Relaxed crystal structures

PrGaO3 (R-3c), relaxed in HSE06:
{"group": "R-3c", "cell": {"a": 5.517, "c": 13.186}, "sites": [["Pr", "6a", 0, 0, 0.25], ["Ga", "6b", 0, 0, 0], ["O", "18e", 0.5683, 0, 0.25]]}

GaTaO3 (R3m), relaxed in HSE06:
{"group": "R3m", "cell": {"a": 5.648, "c": 6.932}, "sites": [["Ga", "3a", 0, 0, 0], ["Ta", "3a", 0, 0, 0.4766], ["O", "9b", 0.1633, 0.8367, 0.2775]]}

GaTaO3 (Pm-3m), relaxed in HSE06:
{"group": "Pm-3m", "cell": {"a": 3.985}, "sites": [["Ga", "1a", 0, 0, 0], ["Ta", "1b", 0.5, 0.5, 0.5], ["O", "3c", 0, 0.5, 0.5]]}

CeGaO3 (R-3c), relaxed in HSE06:
{"group": "R-3c", "cell": {"a": 5.503, "c": 13.268}, "sites": [["Ce", "6a", 0, 0, 0.25], ["Ga", "6b", 0, 0, 0], ["O", "18e", 0.5686, 0, 0.25]]}
